Relaxed structures from a DFT study of an O vacancy near the interface of SiO2 on Si3N4

They can include metastable forms and reference structures, such as a clean host or a free molecule. Learned potentials proposed many of the starting structures, and made any amorphous part.

A periodic cell (H11N81O74Si97, charge -1, net moment 1 μB), relaxed in r2SCAN:
263
Lattice="11.3 0 0 0 11.3 0 0.0291 0.0511 25.4063" pbc="T T T"
O 6.305 10.145 0.163
H 9.919 1.159 0.271
N 1.781 6.478 0.338
Si 6.801 8.608 0.272
Si 3.176 9.761 0.325
Si 9.724 2.602 0.352
O 9.098 5.687 0.351
N 10.686 7.808 0.402
O 10.288 10.508 0.446
O 4.902 5.949 0.818
N 4.13 8.391 0.846
N 1.621 9.286 0.848
O 11.16 3.229 0.889
Si 1.006 2.05 0.984
Si 6.018 4.823 1.131
N 3.762 11.166 1.085
Si 3.395 3.764 1.281
Si 5.508 10.943 1.289
N 8.423 2.869 1.383
Si 9.999 6.566 1.402
N 6.244 1.082 1.575
O 2.474 2.458 1.556
N 5.012 3.514 1.712
N 6.571 7.928 1.847
N 11.218 5.55 2.039
Si 1.534 6.133 1.961
Si 10.382 11.078 2.011
N 0.42 0.977 2.187
Si 7.812 1.41 2.184
N 2.683 4.915 2.312
N 7.1 5.231 2.413
Si 5 8.441 2.398
N 8.88 0.242 2.532
Si 1.29 9.196 2.56
Si 5.517 2.17 2.693
Si 8.034 3.809 2.773
N 5.191 10.079 2.804
Si 7.367 6.88 2.949
N 9.115 7.06 2.884
N 11.011 9.735 2.902
Si 3.744 11.05 2.874
N 1.522 7.546 3.067
H 10.299 9.041 3.096
N 7.035 2.543 3.422
Si 10.971 4.624 3.453
H 3.521 7.029 3.526
N 2.362 10.218 3.481
N 4.277 1.292 3.612
N 9.479 3.884 3.716
N 4.378 7.519 3.72
H 9.671 1.189 3.824
Si 0.621 1.729 3.816
N 0.869 3.447 3.756
Si 2.372 4.248 3.848
N 10.414 1.372 4.529
Si 9.636 6.703 4.534
N 6.808 7.335 4.583
N 2.414 5.68 4.725
N 11.155 6.018 4.654
Si 1.334 6.929 4.713
N 1.914 1.161 4.88
N 3.419 3.532 5.001
Si 3.492 1.867 5.081
Si 1.866 10.735 5.07
H 7.4 2.447 5.187
N 8.45 5.534 5.164
Si 5.229 7.206 5.166
Si 9.038 3.974 5.425
N 0.325 10.396 5.695
Si 10.286 0.322 5.797
N 9.242 7.786 5.841
Si 7.777 6.826 5.932
N 8.04 2.702 5.958
Si 3.294 4.991 5.957
N 4.849 5.672 6.039
N 1.849 7.707 6.209
N 3.065 10.154 6.212
H 10.888 4.928 6.324
N 8.927 10.685 6.29
H 5.555 10.683 6.401
N 10.209 4.232 6.617
N 5.061 8.284 6.561
N 4.16 1.534 6.668
Si 3.346 8.537 6.783
Si 9.289 9.083 6.891
Si 4.278 11.133 6.943
N 10.743 0.851 7.337
N 2.263 5.177 7.373
Si 5.782 5.273 7.441
N 6.993 6.557 7.416
Si 0.363 10.635 7.387
Si 7.464 2.491 7.54
N 6.055 3.546 7.656
Si 1.82 6.804 7.735
Si 7.987 10.901 7.747
N 7.694 9.168 7.763
N 6.798 0.869 7.917
Si 6.324 8.145 7.853
N 10.758 9.287 7.971
Si 4.668 2.546 8.062
N 1.638 0.205 8.164
Si 10.257 3.787 8.223
N 0.59 3.151 8.297
N 3.158 7.702 8.321
Si 0.539 1.489 8.429
N 8.921 2.722 8.513
Si 1.957 4.066 8.628
N 4.223 10.839 8.683
N 3.265 3.088 8.866
N 4.889 5.547 8.86
N 0.591 6.962 8.96
Si 5.666 0.371 9.221
N 8.88 11.184 9.195
Si 0.247 8.615 9.314
Si 4.288 7.029 9.435
Si 2.612 10.967 9.439
N 5.609 8.157 9.468
Si 9.407 1.48 9.6
N 10.228 4.857 9.574
H 5.26 4.99 9.622
N 5.099 1.858 9.695
N 1.709 9.553 9.889
N 11.093 1.277 10.003
H 9.343 4.91 10.056
N 1.71 4.829 10.171
Si 0.248 5.739 10.202
N 6.465 10.659 10.305
Si 3.579 2.306 10.397
N 2.43 1.002 10.683
Si 8.052 11.19 10.674
Si 5.86 9.151 10.838
N 10.915 8.701 10.91
N 8.442 1.588 11.005
N 3.859 6.516 11.037
H 8.807 7.063 11.053
Si 2.932 5.038 11.344
Si 0.668 0.874 11.397
Si 1.186 9.225 11.483
N 3.722 3.51 11.669
N 11.173 6.253 11.847
Si 9.99 7.551 11.776
O 7.029 8.734 11.931
N 4.459 9.206 11.916
N 8.714 10.743 12.22
Si 3.772 7.659 12.318
N 0.97 10.689 12.306
N 2.043 8.018 12.414
Si 9.102 1.151 12.499
N 10.781 1.58 12.649
O 2.24 5.413 12.785
O 5.697 4.78 12.888
Si 1.161 6.616 12.942
Si 7.443 9.936 12.987
N 6.105 11.072 13.036
Si 4.625 3.562 13.168
N 9.647 8.18 13.332
Si 4.612 10.277 13.316
O 5.513 2.273 13.497
H 10.196 9.019 13.499
O 3.274 11.178 13.557
O 8.108 1.607 13.724
N 4.694 7.072 13.744
Si 1.715 10.762 13.833
Si 6.553 1.155 13.945
Si 6.05 5.986 13.908
O 7.504 6.769 13.93
O 1.316 2.96 14.053
Si 0.129 1.874 14.181
O 3.709 3.733 14.529
O 0.86 6.891 14.528
Si 8.454 7.976 14.536
N 7.595 9.466 14.64
O 0.872 0.519 14.697
O 1.591 9.421 14.69
N 4.864 9.569 14.895
Si 4.56 7.935 15.238
O 10.388 2.319 15.336
Si 2.343 3.273 15.277
O 6.195 5.174 15.322
O 6.402 0.568 15.465
Si 1.583 8.018 15.468
Si 6.312 10.22 15.605
O 3.101 7.608 15.834
O 9.168 7.824 15.979
O 2.483 1.91 16.203
O 1.627 4.45 16.162
O 5.695 7.433 16.316
O 10.525 5.759 16.704
Si 6.377 5.995 16.704
O 0.888 8.245 16.902
Si 10.431 2.129 16.951
Si 0.434 4.808 17.217
Si 9.372 6.782 17.196
O 6.228 9.991 17.206
Si 1.785 0.916 17.34
O 0.178 0.975 17.322
O 7.89 6.098 17.285
O 2.046 10.593 17.42
O 8.981 1.749 17.477
O 10.977 3.458 17.675
O 5.53 5.206 17.793
Si 1.324 9.282 18.093
O 4.713 2.845 18.354
O 1.106 5.503 18.5
O 9.79 7.446 18.629
Si 5.939 10.792 18.586
O 4.509 0.226 18.741
O 7.019 0.661 18.726
O 2.352 1.567 18.707
O 7.28 3.3 18.655
Si 8.042 1.881 18.775
Si 5.811 3.962 18.767
O 11.202 9.654 18.795
Si 3.903 1.678 19.129
O 2.34 8.544 19.144
Si 10.054 8.777 19.554
O 8.596 9.456 19.739
O 6.053 9.743 19.815
Si 1.015 5.218 20.108
O 8.874 1.747 20.152
O 5.705 4.591 20.234
O 4.044 6.696 20.275
O 2.014 3.957 20.362
Si 2.726 7.641 20.453
O 3.959 2.139 20.678
O 1.521 6.606 20.799
Si 7.354 9.688 20.779
O 10.614 8.654 21.084
Si 4.857 5.593 21.17
Si 3.067 3.289 21.401
Si 8.822 0.841 21.504
O 7.557 11.128 21.489
O 10.158 11.239 21.588
O 2.993 8.604 21.729
O 7.184 8.576 21.921
O 3.906 4.554 21.987
O 5.858 6.342 22.154
Si 10.81 9.879 22.17
O 1.079 10.252 22.366
O 2.321 2.506 22.569
O 8.657 1.816 22.769
O 11.015 2.912 22.847
Si 6.764 7.399 22.955
Si 2.194 9.247 22.977
O 8.813 4.391 23.336
Si 9.529 2.962 23.523
O 8.111 6.697 23.483
O 10.105 9.431 23.544
Si 1.167 3.018 23.557
O 1.367 4.674 23.697
O 1.294 8.144 23.768
O 3.624 6.548 23.99
O 3.199 9.883 24.079
N 5.991 7.831 24.407
Si 8.217 5.402 24.451
Si 2.483 5.499 24.555
O 1.27 1.927 24.774
O 3.29 4.22 25.142
O 6.841 4.795 25.089
Si 9.872 9.204 25.134
Si 4.607 7.186 25.156
O 8.372 8.729 25.34
Si 1.042 7.989 25.364

A periodic cell (H11N81O74Si97), relaxed in r2SCAN:
263
Lattice="11.3 0 0 0 11.3 0 0.0291 0.0511 25.4063" pbc="T T T"
O 6.288 10.135 0.17
H 9.902 1.145 0.277
O 9.007 5.765 0.294
N 1.735 6.465 0.337
Si 6.773 8.595 0.257
Si 9.709 2.586 0.37
N 10.645 7.807 0.396
Si 3.157 9.75 0.359
O 10.218 10.491 0.459
O 4.876 5.932 0.822
O 11.155 3.212 0.879
N 4.091 8.371 0.87
N 1.59 9.285 0.852
Si 0.99 2.023 0.999
Si 5.989 4.8 1.139
N 3.748 11.155 1.101
Si 3.365 3.745 1.304
Si 5.496 10.934 1.302
N 8.407 2.864 1.391
Si 9.947 6.56 1.388
N 6.224 1.077 1.579
O 2.455 2.432 1.573
N 4.982 3.501 1.73
N 6.555 7.915 1.829
N 11.165 5.534 2.018
Si 1.487 6.119 1.965
Si 10.347 11.063 2.026
N 0.392 0.958 2.194
Si 7.79 1.405 2.195
N 2.64 4.904 2.313
N 7.08 5.22 2.406
Si 4.986 8.427 2.409
N 8.851 0.234 2.547
Si 1.265 9.187 2.573
Si 5.496 2.157 2.707
Si 8.012 3.801 2.785
N 5.18 10.064 2.812
Si 7.346 6.869 2.947
N 9.089 7.055 2.875
N 10.984 9.72 2.907
Si 3.732 11.035 2.892
N 1.493 7.532 3.063
H 10.276 9.026 3.111
N 7.013 2.536 3.429
Si 10.943 4.613 3.448
H 3.523 6.986 3.522
N 2.346 10.203 3.487
N 4.263 1.276 3.624
N 9.458 3.869 3.722
N 4.366 7.5 3.721
H 9.649 1.188 3.842
Si 0.602 1.718 3.826
N 0.844 3.437 3.754
Si 2.344 4.24 3.858
N 10.399 1.362 4.539
Si 9.621 6.697 4.527
N 11.14 6.008 4.638
N 6.795 7.331 4.577
N 2.401 5.673 4.728
Si 1.319 6.92 4.717
N 1.9 1.152 4.882
N 3.399 3.522 5
Si 3.477 1.858 5.089
Si 1.856 10.726 5.081
H 7.395 2.436 5.201
N 8.433 5.529 5.154
Si 5.219 7.195 5.171
Si 9.027 3.973 5.435
N 0.317 10.386 5.702
Si 10.279 0.312 5.807
N 9.235 7.779 5.836
Si 7.768 6.822 5.929
N 8.039 2.694 5.966
Si 3.286 4.983 5.958
N 4.843 5.66 6.037
N 1.839 7.7 6.21
N 3.063 10.147 6.211
H 10.867 4.944 6.337
N 8.924 10.673 6.296
H 5.556 10.675 6.394
N 10.19 4.246 6.63
N 5.056 8.276 6.561
N 4.157 1.525 6.667
Si 3.34 8.53 6.784
Si 9.288 9.072 6.896
Si 4.282 11.124 6.941
N 10.74 0.842 7.346
N 2.259 5.17 7.376
Si 5.777 5.263 7.44
N 6.986 6.55 7.412
Si 0.359 10.626 7.396
Si 7.464 2.484 7.549
N 6.054 3.539 7.656
Si 1.817 6.796 7.738
N 7.694 9.158 7.769
Si 7.987 10.892 7.752
N 6.798 0.859 7.918
Si 6.322 8.138 7.853
N 10.758 9.275 7.979
Si 4.67 2.536 8.059
N 1.638 0.197 8.167
Si 10.254 3.785 8.232
N 0.587 3.147 8.296
N 3.155 7.696 8.322
Si 0.54 1.484 8.431
N 8.921 2.716 8.522
Si 1.957 4.058 8.629
N 4.228 10.83 8.681
N 3.264 3.077 8.861
N 4.885 5.541 8.86
N 0.594 6.952 8.97
Si 5.67 0.362 9.222
N 8.882 11.179 9.198
Si 0.254 8.607 9.321
Si 4.288 7.024 9.434
Si 2.619 10.961 9.437
N 5.609 8.152 9.469
Si 9.413 1.474 9.605
N 10.233 4.846 9.59
H 5.262 4.987 9.622
N 5.104 1.851 9.691
N 1.719 9.548 9.895
N 11.1 1.271 10.009
H 9.35 4.897 10.076
N 1.718 4.816 10.177
Si 0.256 5.727 10.211
N 6.47 10.655 10.313
Si 3.588 2.301 10.39
N 2.44 0.997 10.685
Si 8.059 11.183 10.677
Si 5.871 9.142 10.839
N 10.931 8.697 10.92
N 8.453 1.579 11.017
N 3.867 6.513 11.04
H 8.823 7.056 11.061
Si 2.945 5.034 11.345
Si 0.688 0.869 11.395
Si 1.202 9.221 11.49
N 3.755 3.513 11.654
Si 10.008 7.543 11.779
N 11.189 6.246 11.859
O 7.041 8.718 11.932
N 4.474 9.201 11.926
N 8.735 10.726 12.217
Si 3.788 7.653 12.321
N 0.992 10.686 12.317
N 2.06 8.015 12.427
Si 9.126 1.133 12.502
N 10.8 1.57 12.656
O 2.258 5.406 12.793
O 5.756 4.783 12.868
Si 1.18 6.612 12.946
Si 7.469 9.917 12.984
N 6.134 11.056 13.049
Si 4.69 3.557 13.124
N 9.678 8.18 13.335
Si 4.632 10.274 13.318
O 5.577 2.269 13.454
H 10.208 9.035 13.478
O 3.302 11.189 13.569
O 8.154 1.579 13.748
N 4.722 7.06 13.748
Si 1.741 10.771 13.838
Si 6.591 1.145 13.941
Si 6.085 5.981 13.902
O 7.541 6.761 13.95
O 1.4 2.907 13.98
Si 0.169 1.877 14.172
O 3.786 3.719 14.497
O 0.89 6.895 14.54
Si 8.494 7.971 14.54
N 7.63 9.456 14.644
O 0.888 0.516 14.719
O 1.641 9.43 14.704
N 4.888 9.564 14.899
Si 2.407 3.268 15.2
Si 4.597 7.928 15.237
O 6.224 5.162 15.322
O 10.489 2.413 15.351
O 6.421 0.568 15.467
Si 1.626 8.022 15.461
Si 6.343 10.216 15.587
O 3.139 7.605 15.856
O 1.683 4.479 16.028
O 9.234 7.805 15.975
O 2.51 1.95 16.202
O 5.75 7.436 16.309
Si 6.443 6.002 16.682
O 10.673 5.815 16.828
O 0.92 8.263 16.901
Si 10.511 2.225 16.964
Si 0.603 4.832 17.177
Si 9.434 6.791 17.211
O 6.281 9.983 17.195
O 0.192 1.014 17.339
Si 1.801 0.963 17.324
O 7.967 6.065 17.26
O 2.051 10.638 17.401
O 9.04 1.948 17.493
O 11.168 3.504 17.709
O 5.585 5.264 17.808
Si 1.269 9.363 18.043
O 4.67 2.939 18.387
O 1.524 5.466 18.367
Si 6.005 10.827 18.541
O 9.794 7.477 18.649
O 4.583 0.291 18.659
O 7.117 0.672 18.663
O 2.378 1.582 18.711
O 7.259 3.322 18.738
O 11.147 9.718 18.737
Si 8.086 1.933 18.783
Si 5.815 4.01 18.774
Si 3.931 1.692 19.111
O 2.262 8.66 19.181
Si 10.045 8.82 19.549
O 8.587 9.473 19.77
O 6.054 9.805 19.803
Si 1.955 5.437 19.885
O 8.909 1.787 20.161
O 5.649 4.671 20.237
O 3.499 6.327 20.225
O 2.117 3.967 20.435
Si 2.438 7.768 20.495
O 4.004 2.075 20.691
O 1.223 6.671 20.655
Si 7.339 9.742 20.788
O 10.67 8.724 21.055
Si 4.748 5.541 21.212
Si 8.827 0.884 21.514
Si 3.128 3.177 21.479
O 7.552 11.187 21.474
O 10.165 11.284 21.605
O 2.948 8.54 21.779
O 5.541 6.664 21.966
O 7.143 8.656 21.95
O 3.973 4.435 22.098
Si 10.817 9.925 22.176
O 1.1 10.274 22.37
O 2.285 2.418 22.57
O 8.63 1.841 22.782
O 11.002 2.883 22.858
Si 6.62 7.465 22.913
Si 2.168 9.264 23.04
O 8.831 4.399 23.347
O 7.884 6.577 23.329
Si 9.521 2.964 23.549
O 10.116 9.447 23.535
Si 1.147 2.979 23.574
O 1.378 4.634 23.67
O 1.261 8.152 23.782
O 3.583 6.518 24.001
O 3.204 9.877 24.102
Si 8.133 5.392 24.416
N 5.912 7.839 24.401
Si 2.447 5.47 24.581
O 1.265 1.893 24.787
O 6.787 4.747 25.077
Si 9.83 9.197 25.12
O 3.256 4.195 25.161
Si 4.555 7.171 25.18
O 8.323 8.689 25.217
Si 1.004 7.986 25.384

A periodic cell (H11N81O74Si97, charge +2), relaxed in HSE06:
263
Lattice="11.3 0 0 0 11.3 0 0.0291 0.0511 25.4063" pbc="T T T"
O 6.257 10.169 0.146
Si 6.797 8.638 0.239
N 1.711 6.47 0.348
Si 3.157 9.766 0.34
O 10.354 10.598 0.31
O 8.856 5.971 0.401
N 10.653 7.866 0.422
N 4.13 8.413 0.83
O 11.106 3.012 0.899
O 4.832 5.985 0.903
N 1.605 9.29 0.869
Si 1.15 1.999 1.001
Si 9.655 2.375 0.991
N 3.721 11.18 1.105
Si 5.954 4.873 1.237
N 8.265 3.175 1.346
Si 3.39 3.838 1.339
Si 5.455 10.94 1.287
Si 9.926 6.641 1.431
N 6.201 1.088 1.606
O 2.529 2.499 1.633
N 9.22 0.932 1.842
N 4.982 3.553 1.815
N 6.578 7.988 1.827
Si 10.565 11.124 1.867
N 11.108 5.516 2.004
Si 1.433 6.139 1.975
Si 7.69 1.649 2.089
N 0.604 0.9 2.156
N 2.593 4.943 2.33
Si 4.986 8.447 2.393
N 7.011 5.329 2.514
Si 1.251 9.202 2.579
Si 5.44 2.176 2.757
N 10.923 9.782 2.835
N 5.168 10.089 2.8
Si 7.95 3.957 2.893
N 9.096 7.149 2.912
Si 3.71 11.036 2.903
Si 7.344 6.981 2.99
H 10.21 9.076 2.978
N 1.413 7.552 3.072
N 7.007 2.574 3.425
Si 10.924 4.638 3.483
H 3.582 6.92 3.491
N 2.331 10.195 3.501
N 4.255 1.27 3.646
N 0.811 3.425 3.736
N 4.37 7.513 3.701
Si 0.661 1.696 3.825
N 9.44 3.852 3.762
Si 2.314 4.246 3.868
H 9.702 1.92 4.178
N 10.419 1.253 4.42
Si 9.617 6.739 4.547
N 11.121 6.009 4.64
N 6.792 7.431 4.599
N 2.383 5.683 4.721
Si 1.31 6.932 4.736
N 1.915 1.142 4.879
N 3.375 3.531 4.993
Si 3.473 1.869 5.119
N 8.386 5.573 5.099
Si 1.858 10.717 5.106
H 7.403 2.46 5.237
Si 5.209 7.228 5.178
Si 8.995 4.053 5.502
N 0.296 10.406 5.672
Si 10.26 0.304 5.785
Si 7.753 6.872 5.933
N 9.243 7.781 5.861
N 8.062 2.715 5.977
Si 3.28 5.004 5.958
N 4.843 5.673 6.005
N 1.828 7.707 6.213
N 3.052 10.149 6.221
N 8.903 10.677 6.275
H 10.768 5.095 6.437
H 5.541 10.676 6.387
N 5.035 8.29 6.562
N 4.157 1.532 6.663
N 10.114 4.371 6.703
Si 3.327 8.534 6.805
Si 9.28 9.088 6.915
Si 4.274 11.13 6.951
N 10.719 0.86 7.31
N 2.254 5.177 7.36
Si 5.767 5.276 7.426
N 6.971 6.564 7.395
Si 0.334 10.644 7.386
Si 7.457 2.493 7.571
N 6.049 3.549 7.631
Si 1.808 6.796 7.747
N 7.676 9.166 7.742
Si 7.965 10.903 7.746
N 6.779 0.872 7.901
Si 6.305 8.147 7.857
N 10.747 9.287 7.961
N 1.615 0.214 8.135
Si 4.666 2.547 8.062
N 0.563 3.166 8.264
Si 10.233 3.808 8.28
N 3.144 7.696 8.322
Si 0.517 1.502 8.416
N 8.913 2.72 8.525
Si 1.944 4.066 8.619
N 4.206 10.843 8.674
N 3.249 3.079 8.84
N 4.876 5.546 8.837
N 0.571 6.953 8.947
Si 5.652 0.368 9.22
N 8.866 11.18 9.178
Si 0.244 8.611 9.31
Si 4.285 7.024 9.433
Si 2.589 10.979 9.42
N 5.599 8.156 9.458
Si 9.402 1.467 9.602
N 10.222 4.854 9.629
H 5.249 4.988 9.596
N 5.088 1.86 9.673
N 1.699 9.557 9.862
N 11.087 1.272 9.984
N 1.72 4.832 10.155
H 9.374 4.853 10.176
Si 0.256 5.739 10.215
N 6.458 10.654 10.289
Si 3.566 2.306 10.377
N 2.413 1.007 10.652
Si 8.045 11.178 10.669
Si 5.868 9.142 10.837
N 10.932 8.692 10.904
N 8.442 1.569 11.003
N 3.873 6.503 11.025
H 8.83 7.046 11.041
Si 2.946 5.031 11.333
Si 0.672 0.862 11.379
Si 1.205 9.217 11.469
N 3.745 3.507 11.637
N 11.194 6.254 11.85
Si 10.006 7.541 11.768
O 7.056 8.719 11.899
N 4.481 9.184 11.914
N 8.732 10.722 12.196
Si 3.794 7.64 12.312
N 0.999 10.684 12.286
N 2.068 8.013 12.398
Si 9.119 1.124 12.49
N 10.797 1.556 12.63
O 5.745 4.765 12.845
O 2.259 5.409 12.771
Si 1.187 6.615 12.93
Si 7.475 9.904 12.971
N 6.137 11.036 13.033
Si 4.686 3.538 13.111
N 9.666 8.181 13.315
Si 4.639 10.252 13.31
O 5.57 2.248 13.434
H 10.201 9.027 13.476
O 3.307 11.161 13.543
O 8.147 1.568 13.729
N 4.725 7.043 13.728
Si 1.746 10.756 13.812
Si 6.587 1.128 13.926
Si 6.086 5.961 13.876
O 7.533 6.749 13.916
O 1.39 2.894 13.963
Si 0.169 1.858 14.149
O 3.777 3.698 14.475
O 0.897 6.893 14.518
Si 8.485 7.951 14.517
N 7.63 9.439 14.626
O 0.893 0.501 14.688
O 1.636 9.418 14.676
N 4.896 9.54 14.884
Si 2.401 3.246 15.18
Si 4.603 7.904 15.219
O 10.481 2.376 15.326
O 6.237 5.139 15.288
O 6.422 0.546 15.449
Si 1.635 8.015 15.438
Si 6.345 10.197 15.569
O 3.143 7.594 15.829
O 1.673 4.444 16.018
O 9.217 7.772 15.95
O 2.515 1.93 16.179
O 5.742 7.396 16.295
Si 6.443 5.965 16.654
O 10.665 5.793 16.796
Si 10.508 2.189 16.934
O 0.942 8.25 16.883
Si 0.581 4.801 17.148
O 7.959 6.036 17.248
Si 9.424 6.758 17.178
O 6.279 9.95 17.177
Si 1.814 0.945 17.299
O 0.209 1.003 17.326
O 2.066 10.623 17.382
O 9.041 1.868 17.46
O 11.128 3.484 17.68
O 5.595 5.193 17.768
Si 1.294 9.348 18.017
O 1.501 5.438 18.343
O 4.719 2.857 18.385
Si 6.011 10.75 18.545
O 9.795 7.443 18.618
O 4.592 0.205 18.715
O 7.11 0.607 18.674
O 2.408 1.548 18.687
Si 8.082 1.866 18.735
O 7.287 3.269 18.731
Si 5.841 3.955 18.741
O 11.171 9.687 18.718
Si 3.954 1.628 19.102
O 2.285 8.651 19.169
Si 10.071 8.778 19.502
Si 1.964 5.424 19.841
O 8.622 9.437 19.76
O 6.087 9.703 19.796
O 8.905 1.702 20.12
O 5.669 4.639 20.2
O 3.52 6.308 20.195
O 2.125 3.958 20.403
Si 2.467 7.75 20.467
O 1.255 6.654 20.634
O 4.003 2.037 20.681
Si 7.369 9.623 20.774
O 10.692 8.696 21.019
Si 4.761 5.507 21.163
Si 8.805 0.786 21.436
Si 3.139 3.163 21.425
O 7.564 11.063 21.497
O 10.177 11.271 21.628
O 2.956 8.51 21.773
O 7.249 8.501 21.932
O 5.544 6.601 21.977
O 3.98 4.413 22.059
Si 10.84 9.887 22.125
O 1.111 10.255 22.349
O 2.278 2.427 22.528
O 8.574 1.821 22.678
Si 6.686 7.324 22.894
O 11.024 2.773 23.031
Si 2.184 9.254 23.014
O 7.872 6.284 23.285
Si 9.528 2.735 23.54
O 10.139 9.395 23.486
Si 1.231 2.989 23.594
O 1.396 4.631 23.704
O 1.282 8.16 23.796
O 8.988 4.133 23.983
O 3.608 6.538 24.034
O 3.193 9.897 24.092
N 6.02 7.772 24.407
Si 8.092 5.337 24.59
Si 2.465 5.499 24.598
O 1.419 1.933 24.815
H 9.554 1.864 24.86
Si 9.884 9.245 25.07
O 3.279 4.23 25.189
O 6.695 4.777 25.17
Si 4.606 7.185 25.18
O 8.356 8.862 25.257
Si 1.016 8.001 25.387
